Relaxed structures: P-3m1 BaMg2Sb2(0001) on F-43m ZnTe(111)A

3 cells of BaMg2Sb2(0001) on 4 of ZnTe(111)A, with [01-10] along [10-1]; the film is strained by +4.0% and +4.0% in the plane and −2.5% along its normal. The learned potential PET-MAD placed the film on the substrate, for up to three pairs of terminations. DFT then relaxed up to 6 Å on each side of the interface, with the rest of the substrate held and the rest of the film rigid, and the same atoms of each slab alone.

The interface (9 Ba, 18 Mg, 18 Sb, 28 Te and 28 Zn atoms), relaxed in r2SCAN+rVV10:
101
Lattice="8.606 0 0 4.303 7.453 0 0 0 60.48" pbc="T T F"
Te 4.363 2.514 7.195
Te 8.567 2.516 7.194
Te 6.464 6.159 7.191
Zn 0.505 0.29 8.345
Zn 3.817 0.288 8.342
Zn 2.161 3.158 8.34
Zn 6.464 3.732 8.308
Te 6.459 3.728 10.933
Te 10.761 3.743 10.897
Te 8.62 7.446 10.901
Te 12.898 7.447 10.901
Zn 2.152 1.244 11.791
Zn 6.455 1.262 11.784
Zn 4.322 4.961 11.784
Zn 8.593 4.961 11.784
Te 2.152 1.242 14.419
Te 6.455 1.242 14.419
Te 4.303 4.969 14.419
Te 8.606 4.969 14.419
Zn 4.303 2.484 15.298
Zn 8.606 2.484 15.298
Zn 6.455 6.211 15.298
Zn 10.758 6.211 15.298
Te 4.303 2.484 17.933
Te 8.606 2.484 17.933
Te 6.455 6.211 17.933
Te 10.758 6.211 17.933
Zn 0 0 18.811
Zn 4.303 0 18.811
Zn 2.152 3.726 18.811
Zn 6.455 3.726 18.811
Te 0 0 21.446
Te 4.303 0 21.446
Te 2.151 3.726 21.446
Te 6.455 3.726 21.446
Zn 2.152 1.242 22.324
Zn 6.455 1.242 22.324
Zn 4.303 4.969 22.324
Zn 8.606 4.969 22.324
Te 2.152 1.242 24.959
Te 6.455 1.242 24.959
Te 4.303 4.969 24.959
Te 8.606 4.969 24.959
Zn 4.3 2.482 25.84
Zn 8.604 2.497 25.821
Zn 6.465 6.203 25.821
Zn 10.744 6.203 25.814
Te 4.295 2.477 28.445
Te 8.573 2.574 28.471
Te 10.68 6.132 28.463
Te 6.543 6.185 28.472
Zn 12.897 7.447 28.997
Zn 4.349 0.162 29.667
Zn 2.26 3.579 29.671
Zn 6.26 3.684 29.672
Mg 8.55 2.737 31.494
Mg 6.684 6.12 31.497
Mg 10.6 6.076 31.467
Te 0.023 0.02 31.648
Sb 4.37 0.277 32.301
Sb 2.366 3.569 32.304
Sb 6.146 3.614 32.308
Ba 8.58 4.954 34.498
Ba 4.261 2.456 34.791
Ba 12.848 7.419 34.913
Sb 7.124 2.458 36.867
Sb 11.427 4.942 36.867
Sb 7.124 7.426 36.867
Mg 9.993 2.457 37.702
Mg 5.69 4.941 37.702
Mg 9.993 7.426 37.702
Mg 7.123 2.456 39.738
Mg 11.426 4.94 39.738
Mg 7.123 7.425 39.738
Sb 9.991 2.458 40.574
Sb 5.688 4.942 40.574
Sb 9.991 7.426 40.574
Ba 4.255 2.457 42.692
Ba 8.558 4.941 42.692
Ba 12.861 7.426 42.692
Sb 7.124 2.458 44.808
Sb 11.427 4.942 44.808
Sb 7.124 7.426 44.808
Mg 9.993 2.457 45.644
Mg 5.69 4.941 45.644
Mg 9.993 7.426 45.644
Mg 7.123 2.456 47.68
Mg 11.426 4.94 47.68
Mg 7.123 7.425 47.68
Sb 9.991 2.458 48.515
Sb 5.688 4.942 48.515
Sb 9.991 7.426 48.515
Ba 4.255 2.461 50.616
Ba 8.558 4.945 50.616
Ba 12.861 7.429 50.616
Sb 7.118 2.457 52.848
Sb 11.421 4.941 52.848
Sb 7.118 7.425 52.848
Mg 9.986 2.458 53.294
Mg 5.683 4.942 53.294
Mg 9.986 7.426 53.294

The strained slab of P-3m1 BaMg2Sb2(0001) alone (9 Ba, 18 Mg and 18 Sb atoms), relaxed in r2SCAN+rVV10:
45
Lattice="8.606 0 0 4.303 7.453 0 0 0 34.56" pbc="T T F"
Mg 7.123 2.475 6.681
Mg 11.428 4.957 6.681
Mg 7.125 7.444 6.682
Sb 9.993 2.471 7.122
Sb 5.691 4.955 7.123
Sb 9.993 7.439 7.12
Ba 4.255 2.471 9.351
Ba 8.558 4.956 9.352
Ba 12.861 7.44 9.353
Sb 7.123 2.474 11.451
Sb 11.426 4.959 11.451
Sb 7.123 7.443 11.451
Mg 9.992 2.474 12.287
Mg 5.689 4.958 12.287
Mg 9.992 7.442 12.287
Mg 7.122 2.473 14.323
Mg 11.425 4.957 14.323
Mg 7.122 7.441 14.323
Sb 9.99 2.474 15.159
Sb 5.687 4.959 15.159
Sb 9.99 7.443 15.159
Ba 4.255 2.474 17.276
Ba 8.557 4.958 17.276
Ba 12.86 7.442 17.276
Sb 7.123 2.474 19.393
Sb 11.426 4.959 19.393
Sb 7.123 7.443 19.393
Mg 9.992 2.474 20.228
Mg 5.689 4.958 20.228
Mg 9.992 7.442 20.228
Mg 7.122 2.473 22.264
Mg 11.425 4.957 22.264
Mg 7.122 7.441 22.264
Sb 9.99 2.474 23.1
Sb 5.687 4.959 23.1
Sb 9.99 7.443 23.1
Ba 4.254 2.477 25.201
Ba 8.557 4.962 25.201
Ba 12.86 7.446 25.201
Sb 7.117 2.473 27.433
Sb 11.42 4.957 27.433
Sb 7.117 7.442 27.433
Mg 9.985 2.474 27.879
Mg 5.682 4.958 27.879
Mg 9.985 7.443 27.879
